Relaxed structures: InAs0.25P0.75/In0.3125Al0.6875As0.9375P0.0625 on InP(001)

Each layer is strained to the substrate's lattice, and an alloy is one quasirandom cell.

A superlattice of the two layers (Al15As28In33P20), relaxed in r2SCAN:
96
Lattice="8.3226 0 0 0 8.3226 0 0 0 34.9823" pbc="T T T"
In 4.233 8.292 0.674
In 8.257 0.02 0.787
In 8.301 4.143 0.839
In 4.194 4.192 0.766
P 2.108 4.176 2.24
As 2.116 8.31 2.216
P 6.209 0.002 2.278
P 6.222 4.158 2.299
In 2.142 2.117 3.733
In 6.183 2.076 3.752
In 2.089 6.209 3.771
In 6.236 6.245 3.758
As 0.007 2.083 5.24
P 4.165 6.237 5.241
P 8.321 6.238 5.227
P 4.157 2.085 5.278
In 4.162 4.178 6.732
In 0.005 8.272 6.748
In 4.157 8.306 6.723
In -0.001 4.21 6.757
P 2.088 4.187 8.216
P 6.234 4.186 8.209
P 2.088 8.295 8.21
P 6.235 8.296 8.203
In 2.084 2.076 9.641
In 6.237 2.081 9.632
In 2.088 6.246 9.726
In 6.232 6.239 9.716
As 4.165 2.076 11.215
As 8.318 2.084 11.194
P 4.164 6.245 11.202
P 8.318 6.236 11.181
In 0.003 4.208 12.714
In 4.155 4.214 12.721
In 4.193 8.269 12.735
In 8.284 8.273 12.694
P 2.077 4.188 14.197
P 6.242 4.192 14.172
As 2.057 8.295 14.25
P 6.259 8.285 14.225
In 6.232 2.099 15.612
In 2.083 2.142 15.705
In 6.261 6.212 15.718
In 2.053 6.176 15.779
P 4.193 2.092 17.115
As 8.279 2.191 17.243
P 4.177 6.23 17.173
P 8.298 6.126 17.276
In 4.193 0.02 18.587
In 4.203 4.142 18.619
Al 8.28 4.199 18.671
In 8.287 8.286 18.654
As 1.999 4.083 20.044
As 2.101 0.08 20.127
As 6.319 4.181 20.186
As 6.216 8.308 20.251
Al 2.071 2.1 21.484
Al 6.25 2.095 21.535
In 2.117 6.222 21.562
Al 6.198 6.232 21.597
As 0.023 2.081 22.873
As 4.139 2.095 22.862
P 4.252 6.237 22.995
As 8.231 6.245 22.992
Al 4.16 4.177 24.235
Al 4.159 8.314 24.24
Al 0.008 0.031 24.267
Al 0.008 4.135 24.261
As 6.248 0.103 25.576
As 6.239 4.059 25.552
As 2.087 4.171 25.617
As 2.076 8.317 25.641
Al 2.071 2.096 26.993
Al 6.253 2.096 27
Al 2.064 6.23 27.015
In 6.264 6.229 27.018
As 4.168 2.081 28.294
As 8.315 2.176 28.38
As 4.06 6.247 28.418
As 0.106 6.147 28.503
In 4.166 0.044 29.924
In 8.32 0.032 29.922
Al 0.005 4.129 29.91
In 4.16 4.123 29.918
As 1.981 4.044 31.369
As 6.341 4.165 31.396
As 2.083 0.11 31.472
As 6.242 8.316 31.516
Al 6.262 2.111 32.795
In 2.099 6.214 32.847
Al 6.223 6.208 32.826
Al 2.063 2.104 32.856
As 4.182 2.119 34.135
As 8.304 2.098 34.185
P 4.278 6.205 34.19
As 8.21 6.226 34.258
